Relaxed structures from a DFT study of these cases:
- the reaction C6H13S* + H2O → HexSH + OH* at a full inhibitor layer of hexanethiol (bound by HexSH + OH* → C6H13S* + H2O; 4.2 per nm²) on amorphous HfO2 with 6.7 OH per nm²
- H2O adsorbed on a full inhibitor layer of hexanethiol (bound by HexSH + OH* → C6H13S* + H2O; 4.2 per nm²) on amorphous HfO2 with 6.7 OH per nm²

They can include metastable forms and reference structures, such as a clean host or a free molecule. Learned potentials proposed many of the starting structures, and made any amorphous part.

A slab (C30H74Hf28O58S5), relaxed in r2SCAN+rVV10 with the first 49 atoms held:
195
Lattice="11.0452 0 0 -0.3012 10.8186 0 0 0 35" pbc="T T F"
H 3.936 6.808 6
O 4.147 7.473 6.655
H 0.503 1.544 7.021
H 2.618 3.776 7.005
O 1.034 0.885 7.479
O 1.971 3.436 7.627
H 6.892 8.544 7.691
O 1.544 9.102 7.869
O 9.528 8.735 8.066
Hf 3.057 7.979 8.209
H 4.377 10.627 8.22
O 2.018 6.307 8.3
O 4.565 9.685 8.311
O 6.901 8.257 8.61
Hf -0.088 9.996 8.559
O 10.165 4.413 8.75
Hf 2.333 1.742 8.914
O 4.261 1.958 8.916
Hf 1.026 4.792 8.981
H 6.879 6.044 8.958
O 9.872 0.572 9.287
O 6.962 5.309 9.578
O 7.571 2.533 9.751
Hf 8.725 8.243 9.782
O 1.72 0.124 9.932
Hf 5.617 9.168 10.042
O 1.548 3.061 10.13
Hf 8.717 4.309 10.109
O 3.958 7.954 10.117
Hf 5.618 2.347 10.356
O 9.403 6.454 10.389
O 10.53 9.066 10.431
O 5.564 0.263 10.567
Hf 8.797 1.012 10.78
O 7.66 9.826 10.836
O 0.983 5.385 10.872
O 5.046 4.194 10.951
O 6.887 7.56 10.973
O 9.74 2.813 11.216
Hf 6.206 5.764 11.69
O 1.466 8.172 11.661
Hf 0.733 10.249 11.7
Hf -0.152 6.857 11.828
Hf 0.517 3.438 11.92
O 7.726 4.499 11.956
O 4.279 2.079 12.061
O 6.846 1.814 12.203
Hf 3.387 7.977 12.179
O 5.192 9.052 12.168
O 9.979 0.195 12.254
O 1.013 1.507 12.357
O 4.185 6.154 12.365
O 10.275 5.044 12.611
O 2.802 10.184 12.592
Hf 5.14 0.314 12.687
Hf 7.376 8.692 12.742
Hf 4.038 3.963 12.795
O 9.399 8.117 12.807
O 2.047 4.137 13.172
O 6.801 6.859 13.415
O 6.683 10.436 13.504
Hf 7.402 3.172 13.579
O 5.787 4.37 13.605
O 0.432 9.917 13.72
O 0.391 6.847 13.931
Hf 10.778 1.081 13.99
O -0.033 3.163 14.222
O 8.852 1.792 14.295
O 3.014 8.078 14.287
O 3.804 2.791 14.534
O 4.423 0.126 14.647
Hf 10.257 5.135 14.598
O 8.26 4.729 14.846
Hf 10.129 8.607 14.757
Hf 2.217 10.091 14.767
O 6.466 1.845 14.937
O 7.868 8.693 14.933
Hf 7.884 0.216 15.137
O 1.56 1.23 15.07
Hf 1.924 3.359 15.09
H 4.816 7.031 15.078
Hf 7.465 6.632 15.308
O 9.581 10.527 15.344
O 3.273 5.284 15.359
Hf 1.876 6.827 15.423
O 9.498 6.828 15.621
O 5.386 6.76 15.818
O 0.896 8.628 15.833
O 0.793 5.011 15.861
Hf 4.693 1.708 15.951
H 6.599 3.526 16.598
O 5.653 3.463 16.766
O 3.136 3.1 16.886
Hf 4.49 5.156 16.965
S 2.997 10.704 17.246
S 6.743 0.422 17.382
H 1.144 0.947 17.374
H 9.133 4.979 17.606
H 5.528 9.015 17.62
H 2.898 3.13 17.831
S 7.001 6.038 17.79
S 2.94 7.11 17.801
C 1.826 0.536 18.121
H 7.927 3.833 18.215
H 7.185 9.129 18.237
C 6.21 9.622 18.22
C 8.307 4.856 18.31
H 0.536 9.464 18.298
H 0.698 7.142 18.645
H 2.165 1.347 18.773
H 1.435 5.54 18.863
H 4.615 2.088 18.968
C 1.601 6.614 18.967
C 0.856 10.279 18.954
H 10.237 0.356 19.088
H 6.002 3.064 19.405
S 4.01 4.42 19.391
C 5.675 9.814 19.626
H 1.599 9.86 19.641
H 4.656 10.212 19.564
C 4.962 2.869 19.656
C 8.79 5.11 19.73
C 11.028 0.001 19.762
H 9.029 6.175 19.838
H 9.734 4.567 19.867
H 5.098 7.752 19.912
H 6.279 10.569 20.141
H 9.728 8.947 20.157
H 0.316 0.874 20.338
C 1.972 6.97 20.397
C 5.684 8.521 20.429
H 2.057 8.056 20.493
H 6.711 8.132 20.478
H 6.827 5.151 20.628
H 2.957 6.553 20.62
H 3.385 0.84 20.679
H 7.648 3.599 20.736
C 10.164 9.781 20.725
C 7.804 4.683 20.808
H 2.679 2.388 21.126
C 4.83 2.365 21.087
H 8.254 10.688 21.136
H -0.035 6.829 21.195
H 5.635 1.64 21.271
H 0.9 5.344 21.306
H -0.055 9.351 21.305
C 3.494 1.692 21.364
C 0.966 6.435 21.408
C 9.129 10.335 21.695
H 4.991 3.195 21.783
C 5.151 8.717 21.842
H 4.097 9.024 21.798
H 9.847 0.398 22.195
C 8.292 5.024 22.207
H 4.722 6.649 22.241
H 8.397 6.113 22.297
H 8.278 8.424 22.261
H 5.689 9.546 22.321
H 1.786 10.347 22.297
H 9.3 4.618 22.355
H 1.202 0.987 22.691
H 6.333 7.152 22.7
C 5.284 7.469 22.704
C 8.707 9.309 22.737
C 3.339 1.193 22.793
C 1.362 6.786 22.836
H 1.436 7.878 22.935
C 2.066 0.38 22.988
H 2.368 6.396 23.032
H 4.205 0.574 23.061
H 6.352 4.846 23.115
H 7.351 3.418 23.282
C 7.377 4.514 23.313
H 9.569 8.98 23.325
H 7.963 9.708 23.429
H 3.344 2.045 23.485
H 10.441 6.639 23.694
H 0.33 5.163 23.789
C 0.402 6.252 23.89
C 4.826 7.684 24.139
H 3.781 7.998 24.176
C 1.574 10.698 24.412
H 0.656 10.115 24.513
H 5.423 8.461 24.625
C 7.812 4.986 24.694
H 4.92 6.772 24.733
H 2.409 10.063 24.718
H 7.802 6.078 24.75
H 8.829 4.657 24.919
H 1.819 0.713 25.117
C 0.827 6.61 25.307
H 0.884 7.693 25.436
H 7.155 4.606 25.478
H 1.816 6.201 25.533
H 0.127 6.222 26.049

A slab (C30H76Hf28O59S5), relaxed in r2SCAN+rVV10 with the first 49 atoms held:
198
Lattice="11.0452 0 0 -0.3012 10.8186 0 0 0 35" pbc="T T F"
H 3.936 6.808 6
O 4.147 7.473 6.655
H 0.503 1.544 7.021
H 2.618 3.776 7.005
O 1.034 0.885 7.479
O 1.971 3.436 7.627
H 6.892 8.544 7.691
O 1.544 9.102 7.869
O 9.528 8.735 8.066
Hf 3.057 7.979 8.209
H 4.377 10.627 8.22
O 2.018 6.307 8.3
O 4.565 9.685 8.311
O 6.901 8.257 8.61
Hf -0.088 9.996 8.559
O 10.165 4.413 8.75
Hf 2.333 1.742 8.914
O 4.261 1.958 8.916
Hf 1.026 4.792 8.981
H 6.879 6.044 8.958
O 9.872 0.572 9.287
O 6.962 5.309 9.578
O 7.571 2.533 9.751
Hf 8.725 8.243 9.782
O 1.72 0.124 9.932
Hf 5.617 9.168 10.042
O 1.548 3.061 10.13
Hf 8.717 4.309 10.109
O 3.958 7.954 10.117
Hf 5.618 2.347 10.356
O 9.403 6.454 10.389
O 10.53 9.066 10.431
O 5.564 0.263 10.567
Hf 8.797 1.012 10.78
O 7.66 9.826 10.836
O 0.983 5.385 10.872
O 5.046 4.194 10.951
O 6.887 7.56 10.973
O 9.74 2.813 11.216
Hf 6.206 5.764 11.69
O 1.466 8.172 11.661
Hf 0.733 10.249 11.7
Hf -0.152 6.857 11.828
Hf 0.517 3.438 11.92
O 7.726 4.499 11.956
O 4.279 2.079 12.061
O 6.846 1.814 12.203
Hf 3.387 7.977 12.179
O 5.192 9.052 12.168
O 9.974 0.193 12.259
O 1.011 1.5 12.35
O 4.182 6.151 12.369
O 10.265 5.049 12.596
O 2.804 10.183 12.592
Hf 5.153 0.318 12.681
Hf 7.376 8.692 12.739
Hf 4.02 3.957 12.81
O 9.395 8.115 12.805
O 2.035 4.125 13.204
O 6.799 6.859 13.417
O 6.692 10.437 13.5
Hf 7.405 3.175 13.574
O 5.781 4.357 13.612
O 0.432 9.906 13.713
O 0.392 6.86 13.918
Hf 10.784 1.083 13.988
O -0.037 3.167 14.196
O 8.855 1.79 14.289
O 3.028 8.074 14.282
O 4.44 0.13 14.635
O 3.782 2.787 14.558
Hf 10.256 5.138 14.577
Hf 2.234 10.091 14.74
O 8.261 4.731 14.843
Hf 10.133 8.607 14.752
O 6.475 1.842 14.934
O 7.87 8.697 14.934
Hf 7.897 0.216 15.133
O 1.583 1.191 15.056
H 4.82 7.024 15.089
Hf 1.89 3.331 15.165
Hf 7.47 6.637 15.306
O 9.592 10.528 15.348
O 3.269 5.27 15.392
Hf 1.877 6.838 15.42
O 9.499 6.829 15.613
O 0.781 5.081 15.849
O 5.389 6.752 15.829
O 0.902 8.629 15.836
Hf 4.713 1.706 15.942
H 6.633 3.535 16.552
O 5.694 3.465 16.751
O 3.207 3.08 16.917
O 0.364 2.858 16.981
Hf 4.509 5.14 16.962
S 3.068 10.61 17.223
H 1.086 0.461 17.294
S 6.776 0.419 17.392
H 0.277 3.696 17.453
H 0.574 2.162 17.618
H 9.169 5.012 17.556
H 5.585 9.001 17.611
S 7.034 6.036 17.795
S 2.923 7.063 17.836
H 3.005 3.124 17.872
C 1.836 0.299 18.073
H 7.99 3.828 18.146
H 7.245 9.122 18.217
C 6.266 9.607 18.212
C 8.356 4.853 18.269
H 0.797 9.169 18.52
H 2.047 1.239 18.6
H 0.676 6.946 18.679
H 1.521 5.398 18.896
H 4.673 2.06 18.951
C 1.615 6.482 18.995
H 10.351 0.047 19.08
C 1.023 10.092 19.061
H 6.059 3.036 19.387
S 4.061 4.383 19.407
C 5.021 2.835 19.645
C 5.739 9.774 19.626
H 4.72 10.173 19.577
C 8.853 5.071 19.69
H 9.803 4.53 19.808
H 9.088 6.134 19.825
H 1.813 9.859 19.781
C -0.21 10.601 19.801
H 5.168 7.705 19.869
H 6.346 10.519 20.151
H 0.353 0.708 20.333
H 9.892 8.72 20.269
C 1.971 6.853 20.425
H 6.779 8.078 20.443
C 5.751 8.464 20.403
H 2.003 7.941 20.519
H 3.431 0.818 20.637
H 6.902 5.077 20.607
H 2.979 6.487 20.639
H 7.73 3.528 20.669
C 7.882 4.61 20.768
C 10.288 9.593 20.805
C 4.899 2.312 21.068
H 2.749 2.358 21.144
H 8.352 10.481 21.116
H 5.698 1.578 21.235
C 3.559 1.647 21.347
H 0.974 5.182 21.341
H -0.013 6.635 21.258
C 1.004 6.274 21.448
H 0.067 9.22 21.425
C 9.211 10.165 21.718
H 5.071 3.131 21.775
C 5.218 8.623 21.82
H 4.162 8.927 21.784
H 9.899 0.253 22.198
C 8.378 4.918 22.173
H 4.786 6.547 22.171
H 9.384 4.502 22.309
H 8.491 6.004 22.284
H 8.352 8.271 22.324
H 5.753 9.441 22.321
H 1.884 10.26 22.252
H 6.403 7.033 22.624
C 5.356 7.354 22.649
H 1.29 0.884 22.683
C 3.427 1.107 22.764
C 8.768 9.172 22.782
C 1.418 6.631 22.87
C 2.163 0.28 22.959
H 4.3 0.486 23.001
H 1.494 7.723 22.962
H 6.439 4.735 23.078
H 2.427 6.243 23.054
H 7.429 3.298 23.218
C 7.462 4.392 23.27
H 9.614 8.865 23.403
H 8.004 9.591 23.44
H 3.44 1.94 23.478
H 0.392 5.015 23.843
H 10.511 6.497 23.757
C 0.472 6.104 23.939
C 4.915 7.532 24.094
H 3.871 7.848 24.152
C 1.694 10.568 24.374
H 0.78 9.977 24.475
H 5.519 8.294 24.593
C 7.899 4.837 24.659
H 7.892 5.928 24.736
H 5.014 6.605 24.664
H 2.536 9.931 24.655
H 8.915 4.499 24.878
H 1.944 0.567 25.097
C 0.921 6.466 25.348
H 7.24 4.444 25.436
H 0.988 7.55 25.47
H 1.909 6.051 25.562
H 0.228 6.087 26.102

A slab (C30H76Hf28O59S5), relaxed in r2SCAN+rVV10 with the first 49 atoms held:
198
Lattice="11.0452 0 0 -0.3012 10.8186 0 0 0 35" pbc="T T F"
H 3.936 6.808 6
O 4.147 7.473 6.655
H 0.503 1.544 7.021
H 2.618 3.776 7.005
O 1.034 0.885 7.479
O 1.971 3.436 7.627
H 6.892 8.544 7.691
O 1.544 9.102 7.869
O 9.528 8.735 8.066
Hf 3.057 7.979 8.209
H 4.377 10.627 8.22
O 2.018 6.307 8.3
O 4.565 9.685 8.311
O 6.901 8.257 8.61
Hf -0.088 9.996 8.559
O 10.165 4.413 8.75
Hf 2.333 1.742 8.914
O 4.261 1.958 8.916
Hf 1.026 4.792 8.981
H 6.879 6.044 8.958
O 9.872 0.572 9.287
O 6.962 5.309 9.578
O 7.571 2.533 9.751
Hf 8.725 8.243 9.782
O 1.72 0.124 9.932
Hf 5.617 9.168 10.042
O 1.548 3.061 10.13
Hf 8.717 4.309 10.109
O 3.958 7.954 10.117
Hf 5.618 2.347 10.356
O 9.403 6.454 10.389
O 10.53 9.066 10.431
O 5.564 0.263 10.567
Hf 8.797 1.012 10.78
O 7.66 9.826 10.836
O 0.983 5.385 10.872
O 5.046 4.194 10.951
O 6.887 7.56 10.973
O 9.74 2.813 11.216
Hf 6.206 5.764 11.69
O 1.466 8.172 11.661
Hf 0.733 10.249 11.7
Hf -0.152 6.857 11.828
Hf 0.517 3.438 11.92
O 7.726 4.499 11.956
O 4.279 2.079 12.061
O 6.846 1.814 12.203
Hf 3.387 7.977 12.179
O 5.192 9.052 12.168
O 9.975 0.193 12.258
O 1.008 1.505 12.353
O 4.18 6.15 12.373
O 10.267 5.043 12.594
O 2.804 10.184 12.591
Hf 5.15 0.317 12.682
Hf 7.376 8.692 12.738
Hf 4.018 3.955 12.812
O 9.396 8.115 12.805
O 2.027 4.116 13.212
O 6.8 6.858 13.416
O 6.691 10.438 13.492
Hf 7.403 3.174 13.574
O 5.781 4.356 13.607
O 0.434 9.912 13.714
O 0.391 6.859 13.918
Hf 10.786 1.083 13.985
O -0.045 3.167 14.238
O 8.857 1.789 14.294
O 3.021 8.072 14.28
O 4.441 0.13 14.636
O 3.784 2.788 14.56
Hf 10.252 5.148 14.573
Hf 2.236 10.091 14.749
Hf 10.134 8.61 14.752
O 6.474 1.837 14.924
O 8.26 4.731 14.853
O 7.869 8.703 14.931
Hf 7.894 0.21 15.127
O 1.578 1.198 15.061
H 4.814 6.958 15.052
Hf 1.896 3.335 15.178
Hf 7.463 6.639 15.308
O 3.248 5.257 15.401
Hf 1.879 6.835 15.428
O 9.594 10.534 15.356
O 9.495 6.835 15.612
O 5.379 6.715 15.804
O 0.901 8.629 15.829
Hf 4.72 1.706 15.947
O 0.761 5.087 15.864
H 6.645 3.548 16.554
O 5.707 3.468 16.752
O 3.224 3.09 16.923
Hf 4.497 5.124 16.985
O 0.498 2.928 17.176
S 3.083 10.623 17.227
H 1.179 0.667 17.293
H 10.887 2.235 17.315
H 0.067 3.791 17.253
S 6.8 0.457 17.387
H 9.141 5.065 17.653
H 5.634 9.04 17.689
H 2.902 3.023 17.835
S 6.998 6.091 17.798
S 2.939 7.074 17.83
C 1.845 0.312 18.078
H 0.905 9.112 18.156
H 7.945 3.915 18.294
H 7.277 9.214 18.335
C 6.292 9.683 18.279
C 8.314 4.945 18.36
H 9.919 10.566 18.351
H 2.08 1.144 18.746
H 0.706 7.028 18.71
C 0.896 9.977 18.819
H 1.513 5.46 18.941
H 4.639 2.08 19.03
C 1.636 6.542 19.02
C 10.504 10.282 19.239
H 6.063 3.032 19.398
S 4.099 4.432 19.43
H 10.045 9.358 19.616
H 4.706 10.325 19.558
C 5.026 2.867 19.689
H 1.493 9.726 19.702
C 5.72 9.926 19.662
C 8.781 5.257 19.774
H 9.048 6.319 19.831
H 8.65 1.141 19.969
H 0.056 1.488 19.959
H 9.708 4.696 19.961
H 5.116 7.882 20.02
H 6.315 10.695 20.164
C 10.688 0.534 20.316
C 2.02 6.935 20.436
H 2.199 8.013 20.48
C 5.697 8.667 20.517
H 6.797 5.381 20.615
H 6.718 8.273 20.614
H 2.964 6.448 20.69
C 9.259 0.752 20.795
H 7.589 3.832 20.845
H 3.419 0.908 20.872
C 7.762 4.915 20.851
C 4.937 2.402 21.135
H 8.521 10.599 21.058
H 0.268 0.241 21.167
H 0.002 7.02 21.211
H 5.722 1.654 21.305
H 2.79 2.503 21.27
H 0.791 5.463 21.415
C 3.592 1.791 21.503
C 0.961 6.547 21.46
H 9.608 2.663 21.764
H 5.159 3.245 21.799
H 4.08 9.26 21.814
C 5.129 8.942 21.903
C 9.178 1.684 21.995
C 8.22 5.343 22.238
H 8.146 1.843 22.313
H 8.29 6.438 22.272
H 9.239 4.977 22.42
H 4.684 6.9 22.389
H 5.664 9.79 22.352
H 1.835 10.576 22.698
H 9.73 1.274 22.844
C 5.224 7.744 22.834
C 1.374 6.938 22.872
H 6.273 7.433 22.892
H 1.548 8.022 22.909
H 1.364 1.292 23.04
C 3.508 1.384 22.968
H 6.278 5.152 23.141
H 2.339 6.471 23.104
H 4.359 0.738 23.217
C 2.215 0.66 23.317
H 7.314 3.761 23.373
C 7.309 4.857 23.359
H 3.608 2.276 23.599
H 10.443 7.027 23.715
H 0.185 5.475 23.9
C 0.361 6.557 23.942
C 4.701 8.026 24.234
H 3.65 8.326 24.208
C 7.725 5.39 24.723
H 7.692 6.483 24.742
H 5.264 8.836 24.705
C 2.118 0.282 24.789
H 4.779 7.148 24.879
H 8.748 5.09 24.965
H 0.881 10.584 25.011
H 2.64 10.443 25.079
C 0.811 6.95 25.342
H 2.167 1.17 25.423
H 0.973 8.028 25.412
H 7.072 5.024 25.517
H 1.754 6.461 25.601
H 0.072 6.674 26.096

A slab (C30H74Hf28O58S5), relaxed in r2SCAN+rVV10 with the first 49 atoms held:
195
Lattice="11.0452 0 0 -0.3012 10.8186 0 0 0 35" pbc="T T F"
H 3.936 6.808 6
O 4.147 7.473 6.655
H 0.503 1.544 7.021
H 2.618 3.776 7.005
O 1.034 0.885 7.479
O 1.971 3.436 7.627
H 6.892 8.544 7.691
O 1.544 9.102 7.869
O 9.528 8.735 8.066
Hf 3.057 7.979 8.209
H 4.377 10.627 8.22
O 2.018 6.307 8.3
O 4.565 9.685 8.311
O 6.901 8.257 8.61
Hf -0.088 9.996 8.559
O 10.165 4.413 8.75
Hf 2.333 1.742 8.914
O 4.261 1.958 8.916
Hf 1.026 4.792 8.981
H 6.879 6.044 8.958
O 9.872 0.572 9.287
O 6.962 5.309 9.578
O 7.571 2.533 9.751
Hf 8.725 8.243 9.782
O 1.72 0.124 9.932
Hf 5.617 9.168 10.042
O 1.548 3.061 10.13
Hf 8.717 4.309 10.109
O 3.958 7.954 10.117
Hf 5.618 2.347 10.356
O 9.403 6.454 10.389
O 10.53 9.066 10.431
O 5.564 0.263 10.567
Hf 8.797 1.012 10.78
O 7.66 9.826 10.836
O 0.983 5.385 10.872
O 5.046 4.194 10.951
O 6.887 7.56 10.973
O 9.74 2.813 11.216
Hf 6.206 5.764 11.69
O 1.466 8.172 11.661
Hf 0.733 10.249 11.7
Hf -0.152 6.857 11.828
Hf 0.517 3.438 11.92
O 7.726 4.499 11.956
O 4.279 2.079 12.061
O 6.846 1.814 12.203
Hf 3.387 7.977 12.179
O 5.192 9.052 12.168
O 9.98 0.194 12.253
O 1.013 1.507 12.356
O 4.185 6.154 12.365
O 10.275 5.045 12.61
O 2.803 10.185 12.592
Hf 5.139 0.314 12.687
Hf 7.375 8.692 12.742
Hf 4.038 3.963 12.796
O 9.4 8.117 12.807
O 2.048 4.137 13.171
O 6.801 6.859 13.415
O 6.683 10.435 13.504
Hf 7.403 3.172 13.578
O 5.788 4.37 13.604
O 0.433 9.917 13.72
O 0.392 6.847 13.93
Hf 10.779 1.081 13.99
O -0.032 3.163 14.22
O 8.853 1.792 14.295
O 3.014 8.078 14.287
O 3.805 2.791 14.534
O 4.424 0.125 14.647
Hf 10.257 5.135 14.597
O 8.262 4.729 14.844
Hf 10.129 8.607 14.757
Hf 2.217 10.09 14.768
O 6.467 1.843 14.937
O 7.868 8.692 14.933
Hf 7.884 0.217 15.137
O 1.56 1.23 15.069
Hf 1.924 3.36 15.09
H 4.818 7.024 15.077
Hf 7.466 6.633 15.309
O 9.581 10.527 15.343
O 3.273 5.283 15.358
Hf 1.876 6.827 15.423
O 9.5 6.828 15.62
O 5.387 6.755 15.819
O 0.897 8.628 15.832
O 0.793 5.01 15.86
Hf 4.695 1.707 15.951
H 6.602 3.528 16.599
O 5.656 3.462 16.763
O 3.138 3.103 16.887
Hf 4.491 5.153 16.964
S 2.998 10.704 17.246
S 6.742 0.417 17.384
H 1.141 0.94 17.374
H 9.145 4.986 17.587
H 5.526 9.011 17.609
H 2.9 3.128 17.832
S 7.01 6.033 17.789
S 2.939 7.107 17.8
C 1.826 0.532 18.121
H 7.95 3.83 18.2
H 7.187 9.118 18.218
C 6.213 9.611 18.211
C 8.326 4.855 18.296
H 0.54 9.458 18.295
H 0.7 7.134 18.652
H 2.162 1.344 18.772
H 1.441 5.534 18.864
H 4.638 2.093 18.96
C 1.604 6.608 18.969
C 0.862 10.271 18.953
H 10.244 0.348 19.105
H 6.019 3.077 19.399
S 4.019 4.418 19.393
C 5.687 9.787 19.624
H 1.61 9.85 19.633
H 4.667 10.183 19.575
C 4.981 2.873 19.651
C 8.819 5.104 19.714
H 9.77 4.569 19.836
H 9.048 6.17 19.829
C 10.736 10.803 19.772
H 5.119 7.719 19.884
H 9.735 8.928 20.147
H 6.294 10.536 20.144
H 0.328 0.851 20.357
C 1.982 6.962 20.397
H 6.735 8.095 20.437
C 5.708 8.481 20.407
H 2.056 8.05 20.498
H 3.403 0.848 20.647
H 6.87 5.125 20.642
H 2.974 6.557 20.612
H 7.695 3.574 20.709
C 10.177 9.752 20.723
C 7.851 4.656 20.799
H 2.705 2.383 21.149
C 4.856 2.359 21.078
H -0.014 6.801 21.221
H 8.275 10.662 21.164
H 5.662 1.635 21.252
H 0.933 5.321 21.303
H -0.038 9.311 21.29
C 3.522 1.68 21.355
C 0.993 6.411 21.416
C 9.151 10.294 21.71
H 5.018 3.183 21.781
C 5.192 8.647 21.83
H 4.136 8.95 21.808
H 9.879 0.343 22.225
C 8.358 4.97 22.198
H 4.771 6.572 22.196
H 8.288 8.378 22.241
H 1.81 10.323 22.235
H 9.369 4.561 22.322
H 8.465 6.057 22.308
H 5.733 9.468 22.319
H 6.392 7.064 22.627
H 1.248 0.951 22.712
C 5.344 7.382 22.663
C 8.73 9.249 22.733
C 3.389 1.137 22.771
C 1.409 6.749 22.841
H 1.482 7.84 22.95
C 2.114 0.326 22.962
H 4.255 0.504 23.002
H 2.42 6.361 23.015
H 6.433 4.779 23.132
H 7.428 3.343 23.247
C 7.459 4.437 23.306
H 9.594 8.898 23.306
H 7.995 9.638 23.441
H 3.412 1.966 23.489
H 10.506 6.59 23.738
H 0.395 5.112 23.789
C 0.47 6.2 23.906
C 4.921 7.565 24.113
H 3.876 7.876 24.183
C 1.654 10.585 24.367
H 0.73 10.01 24.468
H 5.528 8.334 24.6
H 2.487 9.925 24.622
C 7.919 4.873 24.69
H 5.033 6.642 24.686
H 7.912 5.963 24.775
H 8.939 4.535 24.89
H 1.93 0.568 25.109
C 0.927 6.535 25.319
H 7.274 4.474 25.475
H 1.92 6.123 25.516
H 0.987 7.616 25.464
H 0.243 6.135 26.07

A slab (C24H62Hf28O59S4), relaxed in r2SCAN+rVV10 with the first 49 atoms held:
177
Lattice="11.0452 0 0 -0.3012 10.8186 0 0 0 35" pbc="T T F"
H 3.936 6.808 6
O 4.147 7.473 6.655
H 0.503 1.544 7.021
H 2.618 3.776 7.005
O 1.034 0.885 7.479
O 1.971 3.436 7.627
H 6.892 8.544 7.691
O 1.544 9.102 7.869
O 9.528 8.735 8.066
Hf 3.057 7.979 8.209
H 4.377 10.627 8.22
O 2.018 6.307 8.3
O 4.565 9.685 8.311
O 6.901 8.257 8.61
Hf -0.088 9.996 8.559
O 10.165 4.413 8.75
Hf 2.333 1.742 8.914
O 4.261 1.958 8.916
Hf 1.026 4.792 8.981
H 6.879 6.044 8.958
O 9.872 0.572 9.287
O 6.962 5.309 9.578
O 7.571 2.533 9.751
Hf 8.725 8.243 9.782
O 1.72 0.124 9.932
Hf 5.617 9.168 10.042
O 1.548 3.061 10.13
Hf 8.717 4.309 10.109
O 3.958 7.954 10.117
Hf 5.618 2.347 10.356
O 9.403 6.454 10.389
O 10.53 9.066 10.431
O 5.564 0.263 10.567
Hf 8.797 1.012 10.78
O 7.66 9.826 10.836
O 0.983 5.385 10.872
O 5.046 4.194 10.951
O 6.887 7.56 10.973
O 9.74 2.813 11.216
Hf 6.206 5.764 11.69
O 1.466 8.172 11.661
Hf 0.733 10.249 11.7
Hf -0.152 6.857 11.828
Hf 0.517 3.438 11.92
O 7.726 4.499 11.956
O 4.279 2.079 12.061
O 6.846 1.814 12.203
Hf 3.387 7.977 12.179
O 5.192 9.052 12.168
O 9.959 0.197 12.268
O 0.997 1.501 12.361
O 4.191 6.155 12.383
O 10.279 5.04 12.614
O 2.79 10.186 12.588
Hf 5.14 0.32 12.689
Hf 7.381 8.693 12.741
Hf 4.049 3.954 12.807
O 9.401 8.119 12.813
O 2.056 4.115 13.172
O 6.824 6.853 13.399
O 6.692 10.443 13.506
Hf 7.42 3.174 13.57
O 5.8 4.37 13.603
O 0.419 9.917 13.727
O 0.393 6.842 13.927
Hf 10.758 1.073 14.004
O -0.03 3.155 14.229
O 8.837 1.785 14.339
O 2.996 8.075 14.265
O 4.408 0.113 14.636
O 3.827 2.773 14.551
Hf 10.27 5.134 14.605
Hf 10.121 8.608 14.766
Hf 2.212 10.091 14.77
O 6.445 1.863 14.874
O 8.274 4.72 14.859
H 4.849 6.744 14.895
O 7.852 8.683 14.936
O 1.563 1.215 15.071
Hf 1.938 3.353 15.092
Hf 7.819 0.213 15.165
O 3.257 5.243 15.34
Hf 7.475 6.622 15.297
Hf 1.891 6.823 15.411
O 9.543 10.519 15.37
O 9.509 6.827 15.628
O 5.387 6.603 15.69
O 0.9 8.618 15.834
O 0.8 5.002 15.867
Hf 4.746 1.676 15.951
H 6.654 3.499 16.68
O 6.473 0.291 16.765
O 3.191 3.104 16.895
O 5.713 3.399 16.857
Hf 4.496 5.096 16.949
H 1.338 1.271 17.296
S 3.001 10.73 17.316
H 5.975 10.426 17.415
S 3.109 7.182 17.683
H 2.938 3.101 17.836
H 8.963 4.955 17.808
S 6.898 6.186 17.778
H 0.326 9.727 17.815
C 1.811 0.671 18.072
H 10.19 0.925 18.119
H 8.96 9.481 18.508
C 8.185 5.136 18.553
H 0.967 7.573 18.649
C 0.508 10.473 18.593
H 7.723 4.178 18.808
H 2.144 1.33 18.876
C 10.539 0.328 18.973
H 7.84 0.71 18.97
C 1.832 6.997 18.987
H 4.837 2.222 19.122
H 1.553 5.944 19.051
H 6.559 9.167 19.16
S 3.99 4.504 19.408
C 9.145 10.156 19.356
H 9.198 6.769 19.502
H 0.922 9.943 19.458
C 8.138 0.01 19.759
H 10.703 1.035 19.797
C 8.774 5.8 19.789
C 4.971 3.015 19.867
H 6.026 3.295 19.853
C 6.709 9.836 20.015
H 9.612 5.185 20.141
H 2.627 8.555 20.239
H 9.497 9.517 20.177
H 5.762 10.339 20.221
C 2.345 7.5 20.326
H 6.895 6.537 20.53
H 3.277 0.92 20.6
H 3.254 6.947 20.581
H 8.306 0.619 20.656
H 2.486 2.482 20.798
C 7.766 5.993 20.914
H 6.937 9.192 20.869
C 3.221 1.804 21.249
C 4.578 2.493 21.246
H 7.391 5.015 21.24
H 0.439 7.957 21.242
H 0.933 6.28 21.393
C 1.308 7.311 21.427
H 5.347 1.783 21.578
H 8.75 7.705 21.762
H 1.103 10.65 21.906
H 4.583 3.323 21.96
H 0.647 1.404 22.06
C 8.351 6.74 22.104
H 9.211 6.188 22.504
C 1.346 0.717 22.552
C 2.719 1.378 22.62
H 6.482 7.527 22.809
C 1.871 7.582 22.817
H 2.272 8.603 22.861
H 2.723 6.913 22.989
H 3.434 0.688 23.084
C 7.342 6.985 23.218
H 2.666 2.254 23.278
H 6.951 6.024 23.57
H 0.392 6.399 23.828
H 0.032 8.111 23.795
H 10.565 10.667 23.839
C 0.8 0.326 23.917
C 0.847 7.392 23.927
H 8.299 8.739 24.059
C 7.934 7.761 24.386
H 1.169 10.444 24.42
H 0.694 1.201 24.561
H 8.781 7.226 24.824
H 7.201 7.929 25.176
C 1.451 7.536 25.317
H 1.924 8.513 25.442
H 2.219 6.778 25.487
H 0.697 7.431 26.1
